Relaxed surfaces of AgNb2O6 (Immm)

Miller indices refer to the conventional cell with roughly a = 7.7 Å, b = 7.7 Å, c = 7.4 Å. A slab's termination, or an adsorbate's site, needn't be the most stable one. Unless it was free, the lattice is the bulk crystal's, which may come from another functional.

A (100) slab (8 Ag, 16 Nb and 48 O atoms), relaxed in r2SCAN with the first 20 atoms held:
72
Lattice="7.7506 0 0 0 15.2328 0 0 0 22.5157" pbc="T T F"
O 0 1.552 8.495
O 0 6.064 8.495
O 0 9.169 8.495
O 0 13.68 8.495
Ag 0 0 10.007
Ag 3.875 0 10.007
O 2.394 1.58 10.007
O 5.357 1.58 10.007
O 2.394 6.036 10.007
O 5.357 6.036 10.007
Ag 0 7.616 10.007
Ag 3.875 7.616 10.007
O 2.394 9.197 10.007
O 5.357 9.197 10.007
O 2.394 13.653 10.007
O 5.357 13.653 10.007
O 0 1.552 11.518
O 0 6.064 11.518
O 0 9.169 11.518
O 0 13.68 11.518
Ag 0.013 11.432 6.129
Ag 3.644 11.468 6.072
O 1.488 12.768 6.218
O 6.333 12.809 6.249
O 1.442 10.042 6.267
O 6.324 10.055 6.263
O 2.087 0.262 7.442
O 5.66 0.245 7.496
O 2.03 7.437 7.505
O 5.684 7.444 7.503
O 3.857 9.547 7.603
O 1.579 3.857 7.653
O 6.157 3.862 7.657
O 3.851 13.312 7.66
O 3.883 5.404 7.799
O 3.859 2.321 7.853
Nb 5.725 9.51 7.936
Nb 1.87 9.381 7.971
Nb 5.747 13.226 7.988
Nb 1.887 1.883 8.131
Nb 5.662 1.94 8.106
Nb 2.095 5.641 8.124
Nb 1.882 13.153 8.074
Nb 5.892 5.72 8.16
O 1.82 11.386 8.512
O 5.841 11.416 8.474
O 1.915 11.429 11.542
O 5.933 11.464 11.501
Nb 1.86 1.892 11.854
Nb 5.658 1.978 11.888
Nb 2.088 5.673 11.906
Nb 5.867 5.733 11.883
Nb 5.873 9.698 11.936
Nb 2.008 9.605 12.03
Nb 5.881 13.473 12.041
Nb 2.026 13.32 12.07
O 3.87 2.217 12.213
O 3.891 5.3 12.162
O 1.594 3.761 12.356
O 6.173 3.761 12.363
O 3.902 9.536 12.355
O 3.893 13.303 12.409
O 2.068 0.177 12.511
O 5.72 0.181 12.509
O 2.089 7.378 12.511
O 5.668 7.351 12.579
O 6.309 12.808 13.745
O 1.416 10.04 13.76
O 6.261 10.083 13.795
O 1.427 12.793 13.753
Ag 4.11 11.387 13.939
Ag 7.736 11.419 13.882

A (100) slab with H added as an adsorbate (8 Ag, 1 H, 16 Nb and 48 O atoms, net moment 1 μB), relaxed in r2SCAN with the first 26 atoms held:
73
Lattice="7.7506 0 0 0 15.2328 0 0 0 22.5157" pbc="T T F"
Ag 0.013 11.432 6.131
Ag 3.644 11.468 6.074
O 1.488 12.768 6.22
O 1.442 10.042 6.269
O 6.324 10.055 6.265
O 6.333 12.809 6.251
O 2.087 0.262 7.444
O 5.66 0.245 7.499
O 2.03 7.437 7.507
O 5.684 7.444 7.505
O 3.857 9.547 7.606
O 1.579 3.857 7.655
O 6.157 3.862 7.659
O 3.851 13.312 7.662
O 3.883 5.404 7.801
O 3.859 2.321 7.855
Nb 5.725 9.51 7.938
Nb 1.87 9.381 7.973
Nb 5.747 13.226 7.99
Nb 1.887 1.883 8.133
Nb 5.662 1.94 8.108
Nb 2.095 5.641 8.126
Nb 1.882 13.153 8.076
Nb 5.892 5.72 8.162
O 1.82 11.386 8.515
O 5.841 11.416 8.476
O 7.743 1.726 8.527
O 0.013 9.104 8.468
O 0.008 13.69 8.47
O 0.001 5.978 8.59
Ag 7.74 0.036 9.948
Ag 3.867 0.019 9.987
O 2.349 1.726 10.022
O 5.387 1.746 10.022
O 2.34 5.687 10.03
O 5.432 5.665 10.025
O 2.295 9.096 9.97
O 5.521 9.123 9.953
O 5.461 13.869 10.02
Ag 3.933 7.539 10.083
Ag 0.002 7.575 10.073
O 2.302 13.839 10.06
O 7.748 1.726 11.419
O 5.917 11.504 11.448
O 0.026 9.195 11.521
O 0.011 13.748 11.53
O 0.007 5.77 11.555
O 1.884 11.452 11.569
Nb 2.025 9.66 11.763
Nb 5.859 9.714 11.81
Nb 1.853 1.978 11.873
Nb 5.677 2.005 11.91
Nb 2.081 5.649 11.915
Nb 5.844 5.665 11.888
Nb 5.906 13.535 12.027
Nb 2.018 13.514 12.14
O 3.852 2.152 12.207
O 3.891 5.323 12.307
O 3.89 9.6 12.262
O 2.027 7.396 12.402
O 5.731 7.392 12.37
O 3.895 13.365 12.386
O 1.625 3.731 12.515
O 6.127 3.721 12.531
O 1.97 0.213 12.584
O 5.789 0.209 12.551
O 6.287 10.078 13.736
O 1.423 12.814 13.745
O 6.321 12.812 13.727
O 1.385 9.952 13.839
Ag 7.725 11.424 13.838
Ag 4.185 11.401 13.855
H 0.939 9.157 14.162

A (100) slab with H added as an adsorbate (8 Ag, 1 H, 16 Nb and 48 O atoms, net moment 1 μB), relaxed in r2SCAN with the first 26 atoms held:
73
Lattice="7.7506 0 0 0 15.2328 0 0 0 22.5157" pbc="T T F"
Ag 0.013 11.432 6.131
Ag 3.644 11.468 6.074
O 1.488 12.768 6.22
O 1.442 10.042 6.269
O 6.324 10.055 6.265
O 6.333 12.809 6.251
O 2.087 0.262 7.444
O 5.66 0.245 7.499
O 2.03 7.437 7.507
O 5.684 7.444 7.505
O 3.857 9.547 7.606
O 1.579 3.857 7.655
O 6.157 3.862 7.659
O 3.851 13.312 7.662
O 3.883 5.404 7.801
O 3.859 2.321 7.855
Nb 5.725 9.51 7.938
Nb 1.87 9.381 7.973
Nb 5.747 13.226 7.99
Nb 1.887 1.883 8.133
Nb 5.662 1.94 8.108
Nb 2.095 5.641 8.126
Nb 1.882 13.153 8.076
Nb 5.892 5.72 8.162
O 1.82 11.386 8.515
O 5.841 11.416 8.476
O 7.742 1.722 8.528
O 7.734 9.104 8.463
O 0.009 13.687 8.469
O 0 5.975 8.588
Ag 7.715 0.031 9.948
Ag 3.895 0.023 9.984
O 2.356 1.73 10.021
O 5.39 1.75 10.026
O 2.328 5.635 10.028
O 5.419 5.735 10.025
O 2.243 9.108 9.964
O 5.478 9.108 9.959
O 2.314 13.854 10.037
O 5.47 13.854 10.035
Ag 3.834 7.543 10.091
Ag 0.029 7.577 10.068
O 7.742 1.723 11.419
O 7.748 5.767 11.546
O 7.749 9.201 11.527
O 1.878 11.497 11.458
O 0.002 13.752 11.529
O 5.896 11.459 11.564
Nb 5.781 9.666 11.741
Nb 1.942 9.711 11.838
Nb 1.835 1.97 11.864
Nb 5.664 2.018 11.919
Nb 2.081 5.629 11.916
Nb 5.843 5.685 11.887
Nb 1.997 13.512 12.052
Nb 5.881 13.548 12.117
O 3.854 2.155 12.216
O 3.901 5.322 12.3
O 3.889 9.588 12.258
O 2.027 7.368 12.371
O 5.747 7.412 12.42
O 3.892 13.372 12.367
O 1.622 3.713 12.534
O 6.125 3.74 12.513
O 1.976 0.203 12.556
O 5.792 0.222 12.585
O 1.491 10.078 13.742
O 1.456 12.808 13.719
O 6.36 12.825 13.75
O 6.368 9.98 13.849
Ag 0.053 11.425 13.843
Ag 3.676 11.386 13.839
H 6.781 9.177 14.195

A (100) slab (8 Ag, 16 Nb and 48 O atoms), relaxed in r2SCAN with the first 26 atoms held:
72
Lattice="7.7506 0 0 0 15.2328 0 0 0 22.5157" pbc="T T F"
Ag 0.013 11.432 6.131
Ag 3.644 11.468 6.074
O 1.488 12.768 6.22
O 1.442 10.042 6.269
O 6.324 10.055 6.265
O 6.333 12.809 6.251
O 2.087 0.262 7.444
O 5.66 0.245 7.499
O 2.03 7.437 7.507
O 5.684 7.444 7.505
O 3.857 9.547 7.606
O 1.579 3.857 7.655
O 6.157 3.862 7.659
O 3.851 13.312 7.662
O 3.883 5.404 7.801
O 3.859 2.321 7.855
Nb 5.725 9.51 7.938
Nb 1.87 9.381 7.973
Nb 5.747 13.226 7.99
Nb 1.887 1.883 8.133
Nb 5.662 1.94 8.108
Nb 2.095 5.641 8.126
Nb 1.882 13.153 8.076
Nb 5.892 5.72 8.162
O 1.82 11.386 8.515
O 5.841 11.416 8.476
O 7.744 1.723 8.527
O 7.749 9.135 8.469
O 0.006 13.685 8.462
O 0.002 5.957 8.579
Ag 7.729 0.02 9.947
Ag 3.881 0.016 9.983
O 2.356 1.725 10.022
O 5.387 1.747 10.025
O 2.381 5.87 10.011
O 5.384 5.889 10.01
Ag 3.888 7.597 10.038
O 2.305 8.978 9.972
O 5.459 8.997 9.961
O 2.306 13.853 10.029
O 5.474 13.871 10.013
Ag 0.017 7.576 10.053
O 7.746 1.702 11.415
O 0.009 5.711 11.445
O 0.015 9.179 11.493
O 1.931 11.453 11.477
O 5.887 11.465 11.455
O 0.01 13.717 11.517
Nb 1.837 1.942 11.872
Nb 5.666 1.988 11.923
Nb 2.052 5.613 11.913
Nb 5.849 5.639 11.892
Nb 1.972 9.69 11.945
Nb 5.859 9.705 11.9
Nb 2.009 13.47 12.09
Nb 5.895 13.517 12.064
O 3.857 2.124 12.223
O 3.895 5.268 12.18
O 3.9 9.49 12.233
O 3.9 13.358 12.351
O 1.623 3.693 12.528
O 6.136 3.703 12.535
O 2.002 7.288 12.504
O 5.785 7.291 12.524
O 1.972 0.178 12.562
O 5.803 0.189 12.563
O 1.459 10.036 13.736
O 6.283 10.061 13.74
O 1.443 12.781 13.718
O 6.325 12.786 13.727
Ag 0.009 11.399 13.843
Ag 4.026 11.355 13.833
